Relaxed structures from a DFT study of these cases:
- the etch step (*Si)2SiF2 + F2(g) → (*Si)SiF3 + *SiF (F2 breaking the Si-Si back bond; once the site has reacted with 1 F2) on Si(111), with one F on each top Si atom
- the etch step F2(g) → F (on a further Si) + F (on its neighbour Si and a further Si), with the surface's Si-Si parted (the first reaction of F2 near the Si-Si back bond of (*Si)2SiF2; once the site has reacted with 1 F2) on Si(111), with one F on each top Si atom

They can include metastable forms and reference structures, such as a clean host or a free molecule. Learned potentials proposed many of the starting structures, and made any amorphous part.

A slab (F13H9Si54), relaxed in r2SCAN+rVV10 with the first 27 atoms held:
76
Lattice="11.531 0 0 -5.7655 9.9861 0 0 0 25" pbc="T T F"
H 1.922 1.11 6
H 5.765 1.11 6
H 9.609 1.11 6
H 0 4.438 6
H 3.844 4.438 6
H 7.687 4.438 6
H -1.922 7.767 6
H 1.922 7.767 6
H 5.766 7.767 6
Si 1.922 1.11 7.495
Si 5.765 1.11 7.495
Si 9.609 1.11 7.495
Si 0 4.438 7.495
Si 3.844 4.438 7.495
Si 7.687 4.438 7.495
Si -1.922 7.767 7.495
Si 1.922 7.767 7.495
Si 5.766 7.767 7.495
Si 0 0 8.28
Si 3.844 0 8.28
Si 7.687 0 8.28
Si -1.922 3.329 8.28
Si 1.922 3.329 8.28
Si 5.766 3.329 8.28
Si -3.844 6.657 8.28
Si 0 6.657 8.28
Si 3.844 6.657 8.28
Si 3.838 0.044 10.647
Si -1.907 3.311 10.623
Si 1.935 3.342 10.639
Si 3.837 6.642 10.638
Si 7.645 6.642 10.645
Si -0.103 6.719 10.56
Si -5.748 9.975 10.632
Si 1.944 9.981 10.629
Si 5.776 3.322 10.654
Si 1.795 5.621 11.237
Si 0.024 2.211 11.408
Si 7.709 2.208 11.428
Si -1.943 5.534 11.376
Si -3.823 8.866 11.425
Si 0 8.901 11.391
Si 3.864 8.86 11.417
Si 3.863 2.247 11.522
Si 5.748 5.517 11.514
F 3.227 4.791 13.428
Si 1.798 5.62 13.544
Si -1.79 5.509 13.708
Si 0.096 8.781 13.729
Si 0.097 2.166 13.76
Si 7.783 2.171 13.785
Si -3.764 8.834 13.783
Si 3.942 8.819 13.775
Si 3.989 2.108 13.919
Si 5.932 5.478 13.907
Si 9.709 1.055 14.531
Si 0.095 4.382 14.507
Si 7.896 4.394 14.549
Si -1.833 7.705 14.51
Si 2.02 7.71 14.515
Si 5.921 0.958 14.551
Si 2.002 1.056 14.577
Si 5.863 7.719 14.58
Si 4.504 4.06 15.134
F 3.28 4.77 15.888
F 6.023 0.837 16.147
F 9.703 1.065 16.132
F 0.103 4.439 16.103
F 8.045 4.42 16.142
F -1.833 7.657 16.11
F 1.976 7.666 16.112
F 1.868 1.059 16.172
F 5.836 7.803 16.18
F 5.397 3.546 16.354
F 4.133 0.073 17.634
F -2.726 9.47 18.282

A slab (F13H9Si54), relaxed in r2SCAN+rVV10 with the first 27 atoms held:
76
Lattice="11.531 0 0 -5.7655 9.9861 0 0 0 25" pbc="T T F"
H 1.922 1.11 6
H 5.765 1.11 6
H 9.609 1.11 6
H 0 4.438 6
H 3.844 4.438 6
H 7.687 4.438 6
H -1.922 7.767 6
H 1.922 7.767 6
H 5.766 7.767 6
Si 1.922 1.11 7.495
Si 5.765 1.11 7.495
Si 9.609 1.11 7.495
Si 0 4.438 7.495
Si 3.844 4.438 7.495
Si 7.687 4.438 7.495
Si -1.922 7.767 7.495
Si 1.922 7.767 7.495
Si 5.766 7.767 7.495
Si 0 0 8.28
Si 3.844 0 8.28
Si 7.687 0 8.28
Si -1.922 3.329 8.28
Si 1.922 3.329 8.28
Si 5.766 3.329 8.28
Si -3.844 6.657 8.28
Si 0 6.657 8.28
Si 3.844 6.657 8.28
Si 3.838 0.046 10.645
Si -1.908 3.312 10.627
Si 1.935 3.341 10.64
Si 3.838 6.642 10.638
Si 7.647 6.638 10.642
Si -0.102 6.717 10.559
Si -5.749 9.976 10.63
Si 1.945 9.983 10.628
Si 5.774 3.319 10.656
Si 1.795 5.621 11.237
Si 0.024 2.211 11.412
Si 7.708 2.208 11.435
Si -1.941 5.535 11.384
Si -3.824 8.863 11.412
Si 0.001 8.902 11.382
Si 3.864 8.86 11.416
Si 3.861 2.247 11.529
Si 5.749 5.516 11.51
F 3.229 4.792 13.429
Si 1.8 5.62 13.545
Si -1.786 5.513 13.72
Si 0.098 8.785 13.716
Si 0.097 2.165 13.767
Si 7.779 2.17 13.795
Si -3.765 8.828 13.764
Si 3.943 8.819 13.773
Si 3.984 2.109 13.931
Si 5.937 5.478 13.899
Si 9.708 1.054 14.534
Si 0.101 4.381 14.512
Si -1.83 7.718 14.505
Si 2.019 7.714 14.51
Si 1.999 1.041 14.575
Si 5.914 0.953 14.558
Si 7.899 4.396 14.552
Si 5.865 7.718 14.572
Si 4.512 4.067 15.135
F 3.3 4.795 15.892
F 9.704 1.059 16.136
F 0.119 4.437 16.109
F 8.048 4.428 16.146
F -1.83 7.724 16.107
F 1.967 7.677 16.107
F 5.992 0.801 16.151
F 1.864 0.985 16.169
F 5.844 7.802 16.172
F 5.423 3.563 16.345
F 4.002 1.64 17.961
F 3.147 2.744 18.03

A slab (F13H9Si54), relaxed in r2SCAN+rVV10 with the first 27 atoms held:
76
Lattice="11.531 0 0 -5.7655 9.9861 0 0 0 25" pbc="T T F"
H 1.922 1.11 6
H 5.765 1.11 6
H 9.609 1.11 6
H 0 4.438 6
H 3.844 4.438 6
H 7.687 4.438 6
H -1.922 7.767 6
H 1.922 7.767 6
H 5.766 7.767 6
Si 1.922 1.11 7.495
Si 5.765 1.11 7.495
Si 9.609 1.11 7.495
Si 0 4.438 7.495
Si 3.844 4.438 7.495
Si 7.687 4.438 7.495
Si -1.922 7.767 7.495
Si 1.922 7.767 7.495
Si 5.766 7.767 7.495
Si 0 0 8.28
Si 3.844 0 8.28
Si 7.687 0 8.28
Si -1.922 3.329 8.28
Si 1.922 3.329 8.28
Si 5.766 3.329 8.28
Si -3.844 6.657 8.28
Si 0 6.657 8.28
Si 3.844 6.657 8.28
Si 3.838 0.044 10.646
Si -1.907 3.311 10.624
Si 1.935 3.342 10.639
Si 3.838 6.641 10.638
Si 7.646 6.641 10.645
Si -0.102 6.718 10.559
Si -5.748 9.975 10.632
Si 1.944 9.982 10.629
Si 5.776 3.321 10.654
Si 1.795 5.621 11.237
Si 0.024 2.211 11.407
Si 7.709 2.209 11.429
Si -1.942 5.534 11.377
Si -3.823 8.865 11.425
Si 0 8.902 11.387
Si 3.864 8.859 11.417
Si 3.863 2.247 11.521
Si 5.749 5.517 11.514
F 3.229 4.794 13.429
Si 1.799 5.62 13.545
Si -1.79 5.51 13.71
Si 0.096 8.783 13.724
Si 0.096 2.166 13.76
Si 7.782 2.171 13.786
Si -3.764 8.832 13.784
Si 3.942 8.818 13.775
Si 3.99 2.107 13.919
Si 5.934 5.477 13.906
Si 9.708 1.054 14.531
Si 0.096 4.382 14.507
Si 7.897 4.394 14.549
Si -1.83 7.707 14.51
Si 2.018 7.712 14.514
Si 5.921 0.956 14.553
Si 2.002 1.056 14.573
Si 5.862 7.718 14.579
Si 4.505 4.059 15.134
F 3.282 4.769 15.89
F 6.018 0.827 16.144
F 9.706 1.063 16.133
F 0.105 4.438 16.104
F 8.045 4.421 16.142
F -1.822 7.665 16.109
F 1.97 7.67 16.111
F 1.869 1.061 16.172
F 5.834 7.802 16.179
F 5.397 3.544 16.353
F 3.674 0.096 17.647
F -1.036 9.453 18.316

A slab (F11H9Si54), relaxed in r2SCAN+rVV10 with the first 27 atoms held:
74
Lattice="11.531 0 0 -5.7655 9.9861 0 0 0 27.5" pbc="T T F"
H 1.922 1.11 6
H 5.765 1.11 6
H 9.609 1.11 6
H 0 4.438 6
H 3.844 4.438 6
H 7.687 4.438 6
H -1.922 7.767 6
H 1.922 7.767 6
H 5.766 7.767 6
Si 1.922 1.11 7.495
Si 5.765 1.11 7.495
Si 9.609 1.11 7.495
Si 0 4.438 7.495
Si 3.844 4.438 7.495
Si 7.687 4.438 7.495
Si -1.922 7.767 7.495
Si 1.922 7.767 7.495
Si 5.766 7.767 7.495
Si 0 0 8.28
Si 3.844 0 8.28
Si 7.687 0 8.28
Si -1.922 3.329 8.28
Si 1.922 3.329 8.28
Si 5.766 3.329 8.28
Si -3.844 6.657 8.28
Si 0 6.657 8.28
Si 3.844 6.657 8.28
Si 3.838 0.045 10.644
Si -1.908 3.311 10.629
Si 1.932 3.342 10.638
Si 3.837 6.641 10.638
Si 7.646 6.64 10.644
Si -0.104 6.717 10.559
Si -5.749 9.976 10.632
Si 1.945 9.983 10.629
Si 5.778 3.321 10.654
Si 1.794 5.621 11.236
Si 0.025 2.21 11.416
Si 7.708 2.207 11.437
Si -1.943 5.534 11.384
Si -3.824 8.865 11.418
Si 0.001 8.901 11.384
Si 3.864 8.859 11.416
Si 3.862 2.249 11.513
Si 5.749 5.517 11.513
F 3.231 4.798 13.424
Si 1.798 5.62 13.543
Si -1.788 5.511 13.72
Si 0.097 8.782 13.719
Si 0.1 2.162 13.772
Si 7.779 2.167 13.799
Si -3.766 8.831 13.773
Si 3.942 8.817 13.773
Si 3.988 2.11 13.905
Si 5.935 5.476 13.904
Si 9.709 1.052 14.537
Si 0.099 4.381 14.512
Si -1.831 7.715 14.508
Si 2.018 7.711 14.512
Si 2.012 1.049 14.575
Si 5.908 0.953 14.554
Si 7.897 4.394 14.553
Si 5.863 7.718 14.576
Si 4.505 4.058 15.128
F 3.282 4.766 15.884
F 5.953 0.811 16.148
F 9.706 1.055 16.138
F 0.113 4.441 16.109
F 8.041 4.425 16.148
F -1.829 7.714 16.109
F 1.971 7.669 16.108
F 1.924 1.029 16.175
F 5.838 7.803 16.175
F 5.398 3.54 16.346

A slab (F13H9Si54), relaxed in r2SCAN+rVV10 with the first 27 atoms held:
76
Lattice="11.531 0 0 -5.7655 9.9861 0 0 0 22.5" pbc="T T F"
H 1.922 1.11 6
H 5.765 1.11 6
H 9.609 1.11 6
H 0 4.438 6
H 3.844 4.438 6
H 7.687 4.438 6
H -1.922 7.767 6
H 1.922 7.767 6
H 5.766 7.767 6
Si 1.922 1.11 7.495
Si 5.765 1.11 7.495
Si 9.609 1.11 7.495
Si 0 4.438 7.495
Si 3.844 4.438 7.495
Si 7.687 4.438 7.495
Si -1.922 7.767 7.495
Si 1.922 7.767 7.495
Si 5.766 7.767 7.495
Si 0 0 8.28
Si 3.844 0 8.28
Si 7.687 0 8.28
Si -1.922 3.329 8.28
Si 1.922 3.329 8.28
Si 5.766 3.329 8.28
Si -3.844 6.657 8.28
Si 0 6.657 8.28
Si 3.844 6.657 8.28
Si 7.675 0.012 10.627
Si 9.607 3.311 10.62
Si -3.775 6.689 10.575
Si 0.024 6.662 10.613
Si 3.85 6.657 10.635
Si 5.749 9.973 10.628
Si 3.819 0.062 10.659
Si 1.922 3.325 10.658
Si 5.739 3.337 10.652
Si 5.852 5.602 11.304
Si -0.005 2.203 11.416
Si 7.675 2.231 11.418
Si -1.889 5.536 11.359
Si -3.852 8.872 11.402
Si -0.028 8.888 11.364
Si 3.82 8.87 11.417
Si 1.924 5.544 11.452
Si 3.816 2.261 11.598
F 5.037 4.111 13.648
Si 6.001 5.432 13.62
Si -1.787 5.493 13.686
Si -3.979 8.615 13.736
Si -0.116 8.893 13.691
Si -0.004 2.108 13.767
Si 7.678 2.183 13.773
Si 1.793 5.652 13.823
Si 3.765 8.8 13.772
Si 3.708 2.023 14.056
Si 9.582 1.036 14.528
Si 7.884 4.405 14.522
F 3.22 5.287 14.507
Si 5.595 7.535 14.534
Si -1.959 7.685 14.485
Si 1.753 7.853 14.527
Si 1.782 0.8 14.562
Si 5.773 1.041 14.555
Si 0.031 4.318 14.562
F 6.02 0.882 16.131
F 9.593 1.056 16.129
Si 3.657 3.235 16.087
F -0.26 4.361 16.132
F 7.897 4.471 16.119
F 5.628 7.567 16.131
F -1.932 7.695 16.085
F 1.765 7.89 16.128
F 1.597 0.756 16.156
F 4.861 4.239 16.302
F 2.309 3.95 16.499
F 3.849 2.098 17.158

A slab (F13H9Si54), relaxed in r2SCAN+rVV10 with the first 27 atoms held:
76
Lattice="11.531 0 0 -5.7655 9.9861 0 0 0 22.5" pbc="T T F"
H 1.922 1.11 6
H 5.765 1.11 6
H 9.609 1.11 6
H 0 4.438 6
H 3.844 4.438 6
H 7.687 4.438 6
H -1.922 7.767 6
H 1.922 7.767 6
H 5.766 7.767 6
Si 1.922 1.11 7.495
Si 5.765 1.11 7.495
Si 9.609 1.11 7.495
Si 0 4.438 7.495
Si 3.844 4.438 7.495
Si 7.687 4.438 7.495
Si -1.922 7.767 7.495
Si 1.922 7.767 7.495
Si 5.766 7.767 7.495
Si 0 0 8.28
Si 3.844 0 8.28
Si 7.687 0 8.28
Si -1.922 3.329 8.28
Si 1.922 3.329 8.28
Si 5.766 3.329 8.28
Si -3.844 6.657 8.28
Si 0 6.657 8.28
Si 3.844 6.657 8.28
Si 7.702 0.026 10.627
Si 11.523 0.009 10.628
Si -1.907 3.337 10.626
Si 1.939 3.33 10.631
Si 5.758 3.315 10.647
Si 0.037 6.666 10.613
Si -1.944 9.887 10.566
Si 3.867 6.649 10.672
Si 7.626 6.603 10.664
Si 3.846 2.094 11.27
Si -1.898 5.575 11.345
Si 0.016 2.231 11.419
Si 7.702 2.244 11.433
Si -3.875 8.839 11.389
Si 0.009 8.896 11.363
Si 3.843 8.885 11.427
Si 1.939 5.557 11.461
Si 5.723 5.484 11.621
F 3.49 3.804 13.502
Si 3.76 2.194 13.578
Si -1.754 5.685 13.657
Si -3.887 8.908 13.729
Si -0.138 9.177 13.677
Si 0.021 2.291 13.779
Si 7.744 2.352 13.795
Si 1.772 5.883 13.811
Si 3.816 8.938 13.781
Si 5.897 5.547 14.093
Si 1.911 1.123 14.516
Si 9.633 1.173 14.541
Si 5.727 1.379 14.506
Si -1.92 7.885 14.471
Si 1.726 8.108 14.489
Si 0.063 4.51 14.556
Si 7.971 4.574 14.554
Si 5.749 7.845 14.595
F 3.123 5.781 14.738
F 3.616 3.597 16.023
Si 4.811 4.646 16.03
F 1.965 1.094 16.113
F 5.672 1.193 16.093
F 9.639 1.151 16.141
F 8.333 4.553 16.115
F -1.893 7.827 16.07
F 1.719 8.082 16.091
F -0.039 4.495 16.151
F 5.828 8.077 16.177
F 5.953 3.842 16.77
F 4.406 5.822 16.989
